Relaxed structures from a DFT study of an adlayer of SiH3 on Co/Si-terminated CoSi2(110)

They can include metastable forms and reference structures, such as a clean host or a free molecule. Learned potentials proposed many of the starting structures, and made any amorphous part.

A slab (Co30H3Si61), relaxed in rev-vdW-DF2 with the first 54 atoms held:
94
Lattice="11.3475 0 0 -3.7825 10.6985 0 0 0 25" pbc="T T F"
Co 0 0 6
Si 6.935 0.446 6
Si 9.456 1.337 6
Co 5.043 1.783 6
Si 0.63 2.229 6
Si 3.152 3.12 6
Co -1.261 3.566 6
Si 5.674 4.012 6
Si 8.195 4.904 6
Co 3.783 5.349 6
Si -0.63 5.795 6
Si 1.891 6.687 6
Co -2.522 7.132 6
Si 4.413 7.578 6
Si 6.935 8.47 6
Co 2.522 8.915 6
Si -1.891 9.361 6
Si 0.63 10.253 6
Si 1.261 0.446 7.891
Co 8.195 0.892 7.891
Si 3.783 1.337 7.891
Si 6.304 2.229 7.891
Co 1.891 2.675 7.891
Si 8.826 3.12 7.891
Si 0 4.012 7.891
Co 6.935 4.458 7.891
Si 2.522 4.904 7.891
Si 5.043 5.795 7.891
Co 0.63 6.241 7.891
Si 7.565 6.687 7.891
Si -1.261 7.578 7.891
Co 5.674 8.024 7.891
Si 1.261 8.47 7.891
Si 3.782 9.361 7.891
Co -0.63 9.807 7.891
Si 6.304 10.253 7.891
Co 0 0 9.783
Si 6.935 0.446 9.783
Si 9.456 1.337 9.783
Co 5.043 1.783 9.783
Si 0.63 2.229 9.783
Si 3.152 3.12 9.783
Co -1.261 3.566 9.783
Si 5.674 4.012 9.783
Si 8.195 4.904 9.783
Co 3.783 5.349 9.783
Si -0.63 5.795 9.783
Si 1.891 6.687 9.783
Co -2.522 7.132 9.783
Si 4.413 7.578 9.783
Si 6.935 8.47 9.783
Co 2.522 8.915 9.783
Si -1.891 9.361 9.783
Si 0.63 10.253 9.783
Co 8.191 0.877 11.625
Co 5.68 8.015 11.609
Co -0.63 9.797 11.623
Si 1.257 0.427 11.687
Si 3.806 1.32 11.697
Si 6.302 2.23 11.685
Co 1.907 2.67 11.666
Si 8.831 3.092 11.661
Si 0.004 4.011 11.668
Co 6.945 4.474 11.674
Si 2.517 4.916 11.685
Si 5.027 5.802 11.698
Co 0.602 6.255 11.673
Si 7.595 6.7 11.744
Si -1.313 7.587 11.747
Si 1.272 8.486 11.704
Si 3.777 9.342 11.704
Si 6.315 10.251 11.685
Si 6.981 0.461 13.539
Si 9.444 1.312 13.543
Si 0.584 2.197 13.489
Si 3.196 3.135 13.51
Co -1.255 3.552 13.512
Si 5.661 4.004 13.517
Si -0.693 5.782 13.517
Si 1.911 6.701 13.513
Si 6.815 8.495 13.546
Co 5.062 1.767 13.565
Si 8.175 4.833 13.574
Co 3.772 5.365 13.565
Si 4.463 7.615 13.577
Co 2.523 8.923 13.577
Si -1.817 9.425 13.576
Si 0.594 10.235 13.573
Co 7.574 10.67 13.563
Co -2.555 7.228 13.726
H -2.522 7.44 15.327
Si 7.926 6.05 15.559
H 6.597 6.417 16.124
H 8.79 5.434 16.61

A slab (Co30H9Si63), relaxed in rev-vdW-DF2 with the first 54 atoms held:
102
Lattice="11.3475 0 0 -3.7825 10.6985 0 0 0 25" pbc="T T F"
Co 0 0 6
Si 6.935 0.446 6
Si 9.456 1.337 6
Co 5.043 1.783 6
Si 0.63 2.229 6
Si 3.152 3.12 6
Co -1.261 3.566 6
Si 5.674 4.012 6
Si 8.195 4.904 6
Co 3.783 5.349 6
Si -0.63 5.795 6
Si 1.891 6.687 6
Co -2.522 7.132 6
Si 4.413 7.578 6
Si 6.935 8.47 6
Co 2.522 8.915 6
Si -1.891 9.361 6
Si 0.63 10.253 6
Si 1.261 0.446 7.891
Co 8.195 0.892 7.891
Si 3.783 1.337 7.891
Si 6.304 2.229 7.891
Co 1.891 2.675 7.891
Si 8.826 3.12 7.891
Si 0 4.012 7.891
Co 6.935 4.458 7.891
Si 2.522 4.904 7.891
Si 5.043 5.795 7.891
Co 0.63 6.241 7.891
Si 7.565 6.687 7.891
Si -1.261 7.578 7.891
Co 5.674 8.024 7.891
Si 1.261 8.47 7.891
Si 3.782 9.361 7.891
Co -0.63 9.807 7.891
Si 6.304 10.253 7.891
Co 0 0 9.783
Si 6.935 0.446 9.783
Si 9.456 1.337 9.783
Co 5.043 1.783 9.783
Si 0.63 2.229 9.783
Si 3.152 3.12 9.783
Co -1.261 3.566 9.783
Si 5.674 4.012 9.783
Si 8.195 4.904 9.783
Co 3.783 5.349 9.783
Si -0.63 5.795 9.783
Si 1.891 6.687 9.783
Co -2.522 7.132 9.783
Si 4.413 7.578 9.783
Si 6.935 8.47 9.783
Co 2.522 8.915 9.783
Si -1.891 9.361 9.783
Si 0.63 10.253 9.783
Co 6.922 4.47 11.608
Co 0.638 6.235 11.6
Co -0.642 9.774 11.629
Si 6.311 10.246 11.646
Si 1.276 0.454 11.65
Co 8.216 0.914 11.682
Si 3.779 1.306 11.656
Si 6.291 2.246 11.678
Co 1.884 2.7 11.672
Si 8.852 3.147 11.725
Si -0.046 4.025 11.731
Si 2.555 4.92 11.747
Si 5.003 5.769 11.747
Si 7.608 6.692 11.735
Si -1.288 7.539 11.741
Co 5.696 8.004 11.677
Si 1.276 8.466 11.691
Si 3.782 9.361 11.669
Co 0.039 0.009 13.497
Si 6.895 0.422 13.479
Si 9.473 1.291 13.548
Co 5.034 1.771 13.514
Si 0.599 2.249 13.516
Si 8.045 4.846 13.544
Si 4.416 7.614 13.519
Si 6.921 8.512 13.549
Si -1.866 9.35 13.537
Si 0.599 10.239 13.549
Si 3.121 3.038 13.573
Si 5.704 4.016 13.585
Si -0.474 5.857 13.596
Si 1.802 6.714 13.571
Co 2.527 8.911 13.559
Co -1.292 3.699 13.722
Co 3.76 5.417 13.719
Co -2.465 7.012 13.733
H -1.209 3.896 15.313
H 3.836 5.621 15.318
H -2.269 6.908 15.323
Si 9.259 2.48 15.549
Si 2.898 4.256 15.558
Si 7.499 7.449 15.554
H 1.579 4.648 16.136
H 7.935 2.803 16.154
H 6.67 6.361 16.151
H 10.165 1.891 16.581
H 3.758 3.629 16.607
H 7.813 8.48 16.588

A slab (Co30H9Si63), relaxed in rev-vdW-DF2 with the first 54 atoms held:
102
Lattice="11.3475 0 0 -3.7825 10.6985 0 0 0 25" pbc="T T F"
Co 0 0 6
Si 6.935 0.446 6
Si 9.456 1.337 6
Co 5.043 1.783 6
Si 0.63 2.229 6
Si 3.152 3.12 6
Co -1.261 3.566 6
Si 5.674 4.012 6
Si 8.195 4.904 6
Co 3.783 5.349 6
Si -0.63 5.795 6
Si 1.891 6.687 6
Co -2.522 7.132 6
Si 4.413 7.578 6
Si 6.935 8.47 6
Co 2.522 8.915 6
Si -1.891 9.361 6
Si 0.63 10.253 6
Si 1.261 0.446 7.891
Co 8.195 0.892 7.891
Si 3.783 1.337 7.891
Si 6.304 2.229 7.891
Co 1.891 2.675 7.891
Si 8.826 3.12 7.891
Si 0 4.012 7.891
Co 6.935 4.458 7.891
Si 2.522 4.904 7.891
Si 5.043 5.795 7.891
Co 0.63 6.241 7.891
Si 7.565 6.687 7.891
Si -1.261 7.578 7.891
Co 5.674 8.024 7.891
Si 1.261 8.47 7.891
Si 3.782 9.361 7.891
Co -0.63 9.807 7.891
Si 6.304 10.253 7.891
Co 0 0 9.783
Si 6.935 0.446 9.783
Si 9.456 1.337 9.783
Co 5.043 1.783 9.783
Si 0.63 2.229 9.783
Si 3.152 3.12 9.783
Co -1.261 3.566 9.783
Si 5.674 4.012 9.783
Si 8.195 4.904 9.783
Co 3.783 5.349 9.783
Si -0.63 5.795 9.783
Si 1.891 6.687 9.783
Co -2.522 7.132 9.783
Si 4.413 7.578 9.783
Si 6.935 8.47 9.783
Co 2.522 8.915 9.783
Si -1.891 9.361 9.783
Si 0.63 10.253 9.783
Co 1.881 2.677 11.605
Co 6.95 4.448 11.597
Co 0.63 6.226 11.613
Si 6.288 10.257 11.642
Si 1.267 0.461 11.658
Co 8.173 0.922 11.693
Si 3.801 1.351 11.732
Si 6.241 2.248 11.747
Si 8.867 3.137 11.738
Si -0.035 3.995 11.741
Si 2.534 4.902 11.691
Si 5.043 5.757 11.69
Si 7.614 6.686 11.73
Si -1.279 7.556 11.714
Co 5.7 8.003 11.68
Si 1.278 8.433 11.669
Si 3.791 9.361 11.661
Co -0.616 9.805 11.678
Co 0.017 0.013 13.486
Si 6.866 0.439 13.5
Si 9.466 1.295 13.544
Si 8.097 4.864 13.533
Si 4.374 7.533 13.487
Si 6.907 8.518 13.549
Co 2.534 8.9 13.522
Si -1.917 9.333 13.495
Si 0.662 2.254 13.574
Si 2.984 3.128 13.568
Si 5.783 4.088 13.602
Co 3.797 5.292 13.567
Si -0.489 5.842 13.565
Si 1.888 6.647 13.574
Si 0.606 10.185 13.578
Co 4.989 1.898 13.727
Co -1.272 3.678 13.727
Co -2.448 7.042 13.718
H 5.061 2.098 15.325
H -1.189 3.877 15.318
H -2.266 6.913 15.308
Si 7.512 7.466 15.55
Si 4.159 0.705 15.562
Si 9.266 2.471 15.554
H 2.837 1.06 16.151
H 7.942 2.807 16.153
H 6.7 6.372 16.155
H 5.042 0.097 16.603
H 10.158 1.868 16.59
H 7.839 8.496 16.582

A slab (Co30H9Si63), relaxed in rev-vdW-DF2 with the first 54 atoms held:
102
Lattice="11.3475 0 0 -3.7825 10.6985 0 0 0 25" pbc="T T F"
Co 0 0 6
Si 6.935 0.446 6
Si 9.456 1.337 6
Co 5.043 1.783 6
Si 0.63 2.229 6
Si 3.152 3.12 6
Co -1.261 3.566 6
Si 5.674 4.012 6
Si 8.195 4.904 6
Co 3.783 5.349 6
Si -0.63 5.795 6
Si 1.891 6.687 6
Co -2.522 7.132 6
Si 4.413 7.578 6
Si 6.935 8.47 6
Co 2.522 8.915 6
Si -1.891 9.361 6
Si 0.63 10.253 6
Si 1.261 0.446 7.891
Co 8.195 0.892 7.891
Si 3.783 1.337 7.891
Si 6.304 2.229 7.891
Co 1.891 2.675 7.891
Si 8.826 3.12 7.891
Si 0 4.012 7.891
Co 6.935 4.458 7.891
Si 2.522 4.904 7.891
Si 5.043 5.795 7.891
Co 0.63 6.241 7.891
Si 7.565 6.687 7.891
Si -1.261 7.578 7.891
Co 5.674 8.024 7.891
Si 1.261 8.47 7.891
Si 3.782 9.361 7.891
Co -0.63 9.807 7.891
Si 6.304 10.253 7.891
Co 0 0 9.783
Si 6.935 0.446 9.783
Si 9.456 1.337 9.783
Co 5.043 1.783 9.783
Si 0.63 2.229 9.783
Si 3.152 3.12 9.783
Co -1.261 3.566 9.783
Si 5.674 4.012 9.783
Si 8.195 4.904 9.783
Co 3.783 5.349 9.783
Si -0.63 5.795 9.783
Si 1.891 6.687 9.783
Co -2.522 7.132 9.783
Si 4.413 7.578 9.783
Si 6.935 8.47 9.783
Co 2.522 8.915 9.783
Si -1.891 9.361 9.783
Si 0.63 10.253 9.783
Co 6.918 4.446 11.607
Co 0.643 6.215 11.601
Co 5.687 8.002 11.618
Si 1.263 0.456 11.663
Co 8.203 0.917 11.684
Si 3.808 1.33 11.71
Si 6.262 2.228 11.726
Co 1.883 2.696 11.68
Si 2.566 4.92 11.743
Si 5.008 5.778 11.739
Si 7.584 6.672 11.694
Si -1.257 7.552 11.679
Si 1.287 8.436 11.656
Si 3.799 9.36 11.652
Co -0.612 9.804 11.676
Si 6.315 10.225 11.662
Si 8.849 3.149 11.751
Si -0.055 4.015 11.75
Si 6.902 0.42 13.505
Si 0.585 2.238 13.527
Si 1.822 6.72 13.534
Si 4.5 7.629 13.546
Co 2.573 8.887 13.509
Si -1.926 9.315 13.486
Co -3.77 10.692 13.516
Si 9.44 1.276 13.577
Si 3.095 3.107 13.559
Si 5.716 4.069 13.572
Si 8.03 4.916 13.579
Si -0.506 5.889 13.586
Co -2.497 7.077 13.564
Si 6.937 8.446 13.556
Si 0.643 10.157 13.552
Co 5.026 1.845 13.68
Co -1.302 3.7 13.735
Co 3.779 5.428 13.73
H 5.077 2.086 15.265
H -1.238 3.887 15.334
H 3.827 5.658 15.326
Si 4.231 0.659 15.536
Si 2.821 4.332 15.541
Si 9.209 2.494 15.559
H 2.906 1.005 16.13
H 7.879 2.847 16.139
H 1.512 4.776 16.098
H 5.137 0.087 16.576
H 10.085 1.889 16.608
H 3.632 3.673 16.613

A slab (Co30H9Si63), relaxed in rev-vdW-DF2 with the first 54 atoms held:
102
Lattice="11.3475 0 0 -3.7825 10.6985 0 0 0 25" pbc="T T F"
Co 0 0 6
Si 6.935 0.446 6
Si 9.456 1.337 6
Co 5.043 1.783 6
Si 0.63 2.229 6
Si 3.152 3.12 6
Co -1.261 3.566 6
Si 5.674 4.012 6
Si 8.195 4.904 6
Co 3.783 5.349 6
Si -0.63 5.795 6
Si 1.891 6.687 6
Co -2.522 7.132 6
Si 4.413 7.578 6
Si 6.935 8.47 6
Co 2.522 8.915 6
Si -1.891 9.361 6
Si 0.63 10.253 6
Si 1.261 0.446 7.891
Co 8.195 0.892 7.891
Si 3.783 1.337 7.891
Si 6.304 2.229 7.891
Co 1.891 2.675 7.891
Si 8.826 3.12 7.891
Si 0 4.012 7.891
Co 6.935 4.458 7.891
Si 2.522 4.904 7.891
Si 5.043 5.795 7.891
Co 0.63 6.241 7.891
Si 7.565 6.687 7.891
Si -1.261 7.578 7.891
Co 5.674 8.024 7.891
Si 1.261 8.47 7.891
Si 3.782 9.361 7.891
Co -0.63 9.807 7.891
Si 6.304 10.253 7.891
Co 0 0 9.783
Si 6.935 0.446 9.783
Si 9.456 1.337 9.783
Co 5.043 1.783 9.783
Si 0.63 2.229 9.783
Si 3.152 3.12 9.783
Co -1.261 3.566 9.783
Si 5.674 4.012 9.783
Si 8.195 4.904 9.783
Co 3.783 5.349 9.783
Si -0.63 5.795 9.783
Si 1.891 6.687 9.783
Co -2.522 7.132 9.783
Si 4.413 7.578 9.783
Si 6.935 8.47 9.783
Co 2.522 8.915 9.783
Si -1.891 9.361 9.783
Si 0.63 10.253 9.783
Si 3.787 1.299 11.647
Si 6.308 2.258 11.644
Co 0.607 6.258 11.608
Co 5.676 8.013 11.595
Co -0.604 9.777 11.614
Si 1.278 0.429 11.67
Co 8.186 0.858 11.683
Co 1.907 2.692 11.674
Si 8.822 3.097 11.655
Si -0.007 4.03 11.674
Co 6.928 4.494 11.684
Si 2.535 4.931 11.729
Si 4.988 5.802 11.729
Si 1.308 8.472 11.744
Si 3.753 9.328 11.736
Si 6.333 10.234 11.684
Si 7.601 6.716 11.754
Si -1.307 7.571 11.764
Si 9.515 1.327 13.495
Co 5.042 1.782 13.48
Si 0.607 2.198 13.495
Co -1.26 3.562 13.511
Si 5.61 4.019 13.501
Si 6.933 0.488 13.56
Si 3.136 3.067 13.565
Si 8.178 4.84 13.575
Si -0.616 5.812 13.586
Si 1.705 6.651 13.574
Si 4.559 7.608 13.564
Si 6.818 8.493 13.567
Si -1.753 9.446 13.588
Si 0.627 10.235 13.565
Co -3.732 10.659 13.556
Co 3.726 5.479 13.722
Co -2.548 7.254 13.737
Co 2.555 8.777 13.73
H 3.809 5.68 15.315
H -2.477 7.441 15.338
H 2.471 8.583 15.325
Si 2.927 4.272 15.559
Si 7.955 6.063 15.563
Si 3.363 9.984 15.561
H 6.63 6.424 16.146
H 1.61 4.616 16.169
H 4.681 9.636 16.165
H 3.835 3.683 16.59
H 8.822 5.44 16.609
H 2.467 10.589 16.593

A slab (Co30H12Si64), relaxed in rev-vdW-DF2 with the first 54 atoms held:
106
Lattice="11.3475 0 0 -3.7825 10.6985 0 0 0 25" pbc="T T F"
Co 0 0 6
Si 6.935 0.446 6
Si 9.456 1.337 6
Co 5.043 1.783 6
Si 0.63 2.229 6
Si 3.152 3.12 6
Co -1.261 3.566 6
Si 5.674 4.012 6
Si 8.195 4.904 6
Co 3.783 5.349 6
Si -0.63 5.795 6
Si 1.891 6.687 6
Co -2.522 7.132 6
Si 4.413 7.578 6
Si 6.935 8.47 6
Co 2.522 8.915 6
Si -1.891 9.361 6
Si 0.63 10.253 6
Si 1.261 0.446 7.891
Co 8.195 0.892 7.891
Si 3.783 1.337 7.891
Si 6.304 2.229 7.891
Co 1.891 2.675 7.891
Si 8.826 3.12 7.891
Si 0 4.012 7.891
Co 6.935 4.458 7.891
Si 2.522 4.904 7.891
Si 5.043 5.795 7.891
Co 0.63 6.241 7.891
Si 7.565 6.687 7.891
Si -1.261 7.578 7.891
Co 5.674 8.024 7.891
Si 1.261 8.47 7.891
Si 3.782 9.361 7.891
Co -0.63 9.807 7.891
Si 6.304 10.253 7.891
Co 0 0 9.783
Si 6.935 0.446 9.783
Si 9.456 1.337 9.783
Co 5.043 1.783 9.783
Si 0.63 2.229 9.783
Si 3.152 3.12 9.783
Co -1.261 3.566 9.783
Si 5.674 4.012 9.783
Si 8.195 4.904 9.783
Co 3.783 5.349 9.783
Si -0.63 5.795 9.783
Si 1.891 6.687 9.783
Co -2.522 7.132 9.783
Si 4.413 7.578 9.783
Si 6.935 8.47 9.783
Co 2.522 8.915 9.783
Si -1.891 9.361 9.783
Si 0.63 10.253 9.783
Si 1.268 0.463 11.648
Co 6.925 4.454 11.604
Co 0.634 6.225 11.599
Si 3.793 9.362 11.648
Si 6.302 10.252 11.641
Co 8.194 0.919 11.686
Si 3.809 1.319 11.699
Si 6.256 2.233 11.728
Co 1.891 2.698 11.668
Si 8.855 3.144 11.732
Si -0.045 4.014 11.733
Si 2.56 4.922 11.737
Si 5.011 5.77 11.729
Si 7.612 6.682 11.732
Si -1.284 7.546 11.719
Co 5.706 8.001 11.67
Si 1.282 8.439 11.655
Co -0.627 9.793 11.672
Co 0.025 0.011 13.497
Si 6.895 0.415 13.5
Si 9.459 1.287 13.548
Si 0.607 2.245 13.523
Si 8.061 4.854 13.544
Si 1.819 6.719 13.549
Si 4.423 7.603 13.504
Co 2.553 8.896 13.51
Si -1.91 9.33 13.499
Si 3.091 3.097 13.555
Si 5.72 4.059 13.574
Si -0.482 5.858 13.578
Si 6.899 8.52 13.556
Si 0.622 10.158 13.554
Co 5.018 1.838 13.681
Co -1.285 3.69 13.726
Co 3.776 5.41 13.72
Co -2.465 7.03 13.721
H 5.076 2.086 15.262
H -1.198 3.884 15.317
H 3.828 5.662 15.311
H -2.261 6.921 15.311
Si 4.22 0.663 15.537
Si 9.255 2.476 15.549
Si 2.823 4.331 15.534
Si 7.504 7.446 15.548
H 2.901 1.011 16.142
H 1.513 4.774 16.092
H 6.685 6.351 16.148
H 7.93 2.807 16.15
H 5.126 0.08 16.572
H 10.152 1.883 16.587
H 3.636 3.682 16.611
H 7.818 8.472 16.589

A slab (Co30H12Si64), relaxed in rev-vdW-DF2 with the first 54 atoms held:
106
Lattice="11.3475 0 0 -3.7825 10.6985 0 0 0 25" pbc="T T F"
Co 0 0 6
Si 6.935 0.446 6
Si 9.456 1.337 6
Co 5.043 1.783 6
Si 0.63 2.229 6
Si 3.152 3.12 6
Co -1.261 3.566 6
Si 5.674 4.012 6
Si 8.195 4.904 6
Co 3.783 5.349 6
Si -0.63 5.795 6
Si 1.891 6.687 6
Co -2.522 7.132 6
Si 4.413 7.578 6
Si 6.935 8.47 6
Co 2.522 8.915 6
Si -1.891 9.361 6
Si 0.63 10.253 6
Si 1.261 0.446 7.891
Co 8.195 0.892 7.891
Si 3.783 1.337 7.891
Si 6.304 2.229 7.891
Co 1.891 2.675 7.891
Si 8.826 3.12 7.891
Si 0 4.012 7.891
Co 6.935 4.458 7.891
Si 2.522 4.904 7.891
Si 5.043 5.795 7.891
Co 0.63 6.241 7.891
Si 7.565 6.687 7.891
Si -1.261 7.578 7.891
Co 5.674 8.024 7.891
Si 1.261 8.47 7.891
Si 3.782 9.361 7.891
Co -0.63 9.807 7.891
Si 6.304 10.253 7.891
Co 0 0 9.783
Si 6.935 0.446 9.783
Si 9.456 1.337 9.783
Co 5.043 1.783 9.783
Si 0.63 2.229 9.783
Si 3.152 3.12 9.783
Co -1.261 3.566 9.783
Si 5.674 4.012 9.783
Si 8.195 4.904 9.783
Co 3.783 5.349 9.783
Si -0.63 5.795 9.783
Si 1.891 6.687 9.783
Co -2.522 7.132 9.783
Si 4.413 7.578 9.783
Si 6.935 8.47 9.783
Co 2.522 8.915 9.783
Si -1.891 9.361 9.783
Si 0.63 10.253 9.783
Co 6.919 4.441 11.609
Co 0.652 6.216 11.6
Si 1.277 8.445 11.649
Si 1.227 0.446 11.709
Co 8.21 0.914 11.675
Si 3.814 1.332 11.716
Si 6.266 2.22 11.729
Co 1.886 2.684 11.672
Si 8.857 3.15 11.741
Si -0.046 4.015 11.73
Si 2.568 4.909 11.739
Si 5.013 5.781 11.719
Si 7.589 6.651 11.658
Si -1.246 7.562 11.656
Co 5.697 8.022 11.67
Si 3.787 9.373 11.65
Co -0.631 9.816 11.678
Si 6.345 10.24 11.707
Si 6.916 0.427 13.517
Si 0.612 2.272 13.52
Si 1.823 6.729 13.534
Co -2.48 7.089 13.511
Si 4.423 7.597 13.503
Co 2.549 8.904 13.507
Si -1.916 9.322 13.504
Si 9.403 1.327 13.56
Si 3.092 3.094 13.563
Si 5.728 4.071 13.558
Si 8.079 4.932 13.553
Si -0.525 5.869 13.561
Si 6.945 8.37 13.564
Si 0.626 10.167 13.554
Co -0.006 0.06 13.683
Co 5.035 1.85 13.685
Co -1.275 3.67 13.732
Co 3.779 5.404 13.719
H 0.064 0.306 15.266
H 5.096 2.093 15.269
H -1.234 3.902 15.325
H 3.833 5.658 15.308
Si 4.232 0.671 15.536
Si 9.132 2.554 15.537
Si 2.815 4.333 15.534
Si 6.755 9.588 15.538
H 2.907 1.016 16.134
H 7.815 2.973 16.098
H 1.506 4.785 16.086
H 5.438 9.948 16.14
H 5.132 0.092 16.578
H 9.96 1.916 16.61
H 3.623 3.685 16.616
H 7.655 9.002 16.576

A slab (Co30H12Si64), relaxed in rev-vdW-DF2 with the first 54 atoms held:
106
Lattice="11.3475 0 0 -3.7825 10.6985 0 0 0 25" pbc="T T F"
Co 0 0 6
Si 6.935 0.446 6
Si 9.456 1.337 6
Co 5.043 1.783 6
Si 0.63 2.229 6
Si 3.152 3.12 6
Co -1.261 3.566 6
Si 5.674 4.012 6
Si 8.195 4.904 6
Co 3.783 5.349 6
Si -0.63 5.795 6
Si 1.891 6.687 6
Co -2.522 7.132 6
Si 4.413 7.578 6
Si 6.935 8.47 6
Co 2.522 8.915 6
Si -1.891 9.361 6
Si 0.63 10.253 6
Si 1.261 0.446 7.891
Co 8.195 0.892 7.891
Si 3.783 1.337 7.891
Si 6.304 2.229 7.891
Co 1.891 2.675 7.891
Si 8.826 3.12 7.891
Si 0 4.012 7.891
Co 6.935 4.458 7.891
Si 2.522 4.904 7.891
Si 5.043 5.795 7.891
Co 0.63 6.241 7.891
Si 7.565 6.687 7.891
Si -1.261 7.578 7.891
Co 5.674 8.024 7.891
Si 1.261 8.47 7.891
Si 3.782 9.361 7.891
Co -0.63 9.807 7.891
Si 6.304 10.253 7.891
Co 0 0 9.783
Si 6.935 0.446 9.783
Si 9.456 1.337 9.783
Co 5.043 1.783 9.783
Si 0.63 2.229 9.783
Si 3.152 3.12 9.783
Co -1.261 3.566 9.783
Si 5.674 4.012 9.783
Si 8.195 4.904 9.783
Co 3.783 5.349 9.783
Si -0.63 5.795 9.783
Si 1.891 6.687 9.783
Co -2.522 7.132 9.783
Si 4.413 7.578 9.783
Si 6.935 8.47 9.783
Co 2.522 8.915 9.783
Si -1.891 9.361 9.783
Si 0.63 10.253 9.783
Si 3.791 1.309 11.647
Co 6.938 4.474 11.61
Co -0.623 9.771 11.616
Si 6.309 10.25 11.645
Si 1.282 0.44 11.65
Co 8.209 0.904 11.67
Si 6.296 2.251 11.666
Co 1.886 2.69 11.675
Si 8.86 3.132 11.718
Si -0.041 4.019 11.712
Si 2.563 4.894 11.71
Si 5.014 5.769 11.726
Co 0.641 6.253 11.662
Si 7.592 6.709 11.727
Si -1.305 7.56 11.735
Co 5.668 8.018 11.678
Si 1.305 8.478 11.735
Si 3.749 9.363 11.705
Co 0.032 0.005 13.492
Si 6.937 0.466 13.499
Co 5.058 1.771 13.51
Si 0.6 2.232 13.501
Si 3.151 3.036 13.549
Si 8.087 4.869 13.521
Si -0.579 5.819 13.532
Si 4.397 7.608 13.506
Si 6.896 8.521 13.548
Si -1.853 9.38 13.549
Si 0.547 10.299 13.53
Si 9.453 1.268 13.561
Si 5.715 4.005 13.573
Si 1.838 6.653 13.564
Co -1.285 3.655 13.717
Co 3.776 5.404 13.682
Co -2.493 7.057 13.728
Co 2.513 8.975 13.724
H -1.198 3.886 15.299
H 3.855 5.635 15.268
H -2.297 6.941 15.314
H 2.552 9.241 15.31
Si 2.971 4.229 15.537
Si 7.459 7.457 15.55
Si 1.547 7.903 15.53
Si 9.244 2.478 15.551
H 1.65 4.587 16.136
H 6.645 6.349 16.131
H 0.233 8.344 16.077
H 7.928 2.836 16.155
H 10.138 1.883 16.59
H 3.864 3.639 16.579
H 2.353 7.255 16.614
H 7.763 8.472 16.604

A slab (Co30H12Si64), relaxed in rev-vdW-DF2 with the first 54 atoms held:
106
Lattice="11.3475 0 0 -3.7825 10.6985 0 0 0 25" pbc="T T F"
Co 0 0 6
Si 6.935 0.446 6
Si 9.456 1.337 6
Co 5.043 1.783 6
Si 0.63 2.229 6
Si 3.152 3.12 6
Co -1.261 3.566 6
Si 5.674 4.012 6
Si 8.195 4.904 6
Co 3.783 5.349 6
Si -0.63 5.795 6
Si 1.891 6.687 6
Co -2.522 7.132 6
Si 4.413 7.578 6
Si 6.935 8.47 6
Co 2.522 8.915 6
Si -1.891 9.361 6
Si 0.63 10.253 6
Si 1.261 0.446 7.891
Co 8.195 0.892 7.891
Si 3.783 1.337 7.891
Si 6.304 2.229 7.891
Co 1.891 2.675 7.891
Si 8.826 3.12 7.891
Si 0 4.012 7.891
Co 6.935 4.458 7.891
Si 2.522 4.904 7.891
Si 5.043 5.795 7.891
Co 0.63 6.241 7.891
Si 7.565 6.687 7.891
Si -1.261 7.578 7.891
Co 5.674 8.024 7.891
Si 1.261 8.47 7.891
Si 3.782 9.361 7.891
Co -0.63 9.807 7.891
Si 6.304 10.253 7.891
Co 0 0 9.783
Si 6.935 0.446 9.783
Si 9.456 1.337 9.783
Co 5.043 1.783 9.783
Si 0.63 2.229 9.783
Si 3.152 3.12 9.783
Co -1.261 3.566 9.783
Si 5.674 4.012 9.783
Si 8.195 4.904 9.783
Co 3.783 5.349 9.783
Si -0.63 5.795 9.783
Si 1.891 6.687 9.783
Co -2.522 7.132 9.783
Si 4.413 7.578 9.783
Si 6.935 8.47 9.783
Co 2.522 8.915 9.783
Si -1.891 9.361 9.783
Si 0.63 10.253 9.783
Co 0.637 6.232 11.606
Co -0.645 9.797 11.621
Si 1.24 0.446 11.694
Co 8.227 0.891 11.664
Si 3.793 1.31 11.667
Si 6.304 2.227 11.667
Co 1.899 2.689 11.667
Si 8.864 3.116 11.696
Si -0.027 4.018 11.704
Co 6.931 4.466 11.677
Si 2.555 4.914 11.746
Si 5 5.791 11.727
Si 7.612 6.675 11.703
Si -1.279 7.559 11.71
Co 5.689 8.017 11.668
Si 1.265 8.471 11.688
Si 3.769 9.358 11.676
Si 6.355 10.232 11.697
Si 6.919 0.427 13.488
Si 9.435 1.314 13.525
Co 5.051 1.766 13.524
Si 0.632 2.25 13.501
Si 5.644 3.998 13.517
Si 8.166 4.88 13.529
Si -0.565 5.843 13.55
Si 4.416 7.616 13.52
Si 6.917 8.442 13.527
Si -1.847 9.394 13.519
Si 3.12 3.027 13.589
Si 1.776 6.719 13.565
Co 2.511 8.91 13.566
Si 0.596 10.236 13.554
Co 0.022 0.045 13.681
Co -1.245 3.626 13.677
Co 3.756 5.422 13.717
Co -2.497 7.181 13.681
H -1.2 3.91 15.246
H 0.07 0.327 15.251
H 3.823 5.65 15.311
H -2.458 7.455 15.257
Si 9.184 2.534 15.497
Si 7.913 6.093 15.503
Si 6.649 9.663 15.499
Si 2.897 4.269 15.557
H 7.866 2.936 16.066
H 1.573 4.652 16.131
H 6.595 6.506 16.063
H 5.336 10.084 16.064
H 10.036 1.934 16.572
H 3.759 3.663 16.617
H 8.749 5.481 16.584
H 7.486 9.047 16.577
